Relaxed structures: Cmcm CrB(111) on F-43m ZnS(110)

5 cells of CrB(111) on 4 of ZnS(110), with [3-1-2] along [1-1-2]; the film is strained by +3.4% and −4.5% in the plane and +0.0% along its normal. The learned potential PET-MAD placed the film on the substrate, for up to three pairs of terminations. DFT then relaxed up to 6 Å on each side of the interface, with the rest of the substrate held and the rest of the film rigid, and the same atoms of each slab alone.

The strained slab of Cmcm CrB(111) alone (60 B and 60 Cr atoms), relaxed in r2SCAN+rVV10:
120
Lattice="3.7975 5.3705 0 -11.3925 5.3705 0 0 0 24" pbc="T T F"
B -2.599 2.34 6.689
B 1.199 3.414 6.689
B -6.396 5.562 6.689
B -2.599 6.636 6.689
B -6.396 9.859 6.689
Cr -0.586 2.292 7.049
Cr -8.181 4.44 7.049
Cr -4.384 5.514 7.049
Cr -0.586 6.588 7.049
Cr -8.181 8.736 7.049
B -0.106 0.111 7.123
B -3.904 3.333 7.123
B -0.106 4.407 7.123
B -7.701 6.556 7.123
B -3.904 7.63 7.123
Cr -5.976 3.465 7.307
Cr -2.179 4.539 7.307
Cr 1.619 5.613 7.307
Cr -9.774 6.687 7.307
Cr -5.976 7.761 7.307
B -4.649 2.46 8.646
B -0.851 3.534 8.646
B 2.946 4.608 8.646
B -8.446 5.682 8.646
B -4.649 6.756 8.646
Cr -2.615 2.344 8.884
Cr 1.183 3.418 8.884
Cr -6.412 5.566 8.884
Cr -2.615 6.64 8.884
Cr -6.412 9.863 8.884
Cr -0.356 1.328 9.188
Cr -4.154 4.55 9.188
Cr -0.356 5.624 9.188
Cr -7.951 7.772 9.188
Cr -4.154 8.846 9.188
B -5.904 3.39 9.39
B -2.106 4.464 9.39
B 1.691 5.538 9.39
B -9.701 6.612 9.39
B -5.904 7.686 9.39
B -2.874 3.489 10.647
B 0.923 4.563 10.647
B -10.469 5.637 10.647
B -6.672 6.711 10.647
B -2.874 7.785 10.647
Cr -4.619 2.351 10.801
Cr -0.821 3.425 10.801
Cr 2.976 4.499 10.801
Cr -8.416 5.573 10.801
Cr -4.619 6.647 10.801
Cr -2.385 1.298 11.216
Cr 1.413 2.373 11.216
Cr -6.182 4.521 11.216
Cr -2.385 5.595 11.216
Cr -6.182 8.817 11.216
B -0.332 1.222 11.38
B -4.13 4.444 11.38
B -0.332 5.519 11.38
B -7.927 7.667 11.38
B -4.129 8.741 11.38
B -4.902 3.468 12.625
B -1.104 4.542 12.625
B 2.693 5.616 12.625
B -8.699 6.691 12.625
B -4.902 7.765 12.625
Cr -2.849 3.392 12.791
Cr 0.948 4.466 12.791
Cr -10.444 5.54 12.791
Cr -6.647 6.614 12.791
Cr -2.849 7.688 12.791
Cr -0.613 2.354 13.184
Cr -8.208 4.502 13.184
Cr -4.41 5.576 13.184
Cr -0.613 6.65 13.184
Cr -8.208 8.799 13.184
B -2.359 1.203 13.348
B 1.438 2.277 13.348
B -6.157 4.426 13.348
B -2.359 5.5 13.348
B -6.157 8.722 13.348
B 0.668 1.307 14.6
B -6.927 3.455 14.6
B -3.129 4.529 14.6
B 0.668 5.603 14.6
B -6.927 7.752 14.6
Cr -4.877 3.363 14.787
Cr -1.079 4.438 14.787
Cr 2.718 5.512 14.787
Cr -8.675 6.586 14.787
Cr -4.877 7.66 14.787
Cr -2.63 2.338 15.121
Cr 1.168 3.412 15.121
Cr -6.427 5.56 15.121
Cr -2.63 6.634 15.121
Cr -6.427 9.857 15.121
B -0.595 2.227 15.33
B -8.19 4.375 15.33
B -4.392 5.449 15.33
B -0.595 6.523 15.33
B -8.19 8.671 15.33
Cr 0.738 1.197 16.683
Cr -6.857 3.345 16.683
Cr -3.059 4.42 16.683
Cr 0.738 5.494 16.683
Cr -6.857 7.642 16.683
B -1.337 1.349 16.819
B -5.134 4.571 16.819
B -1.337 5.645 16.819
B -8.932 7.793 16.819
B -5.134 8.867 16.819
Cr -4.64 2.368 16.953
Cr -0.842 3.442 16.953
Cr 2.955 4.516 16.953
Cr -8.437 5.59 16.953
Cr -4.64 6.665 16.953
B -2.635 2.346 17.285
B 1.162 3.42 17.285
B -6.432 5.568 17.285
B -2.635 6.642 17.285
B -6.432 9.865 17.285
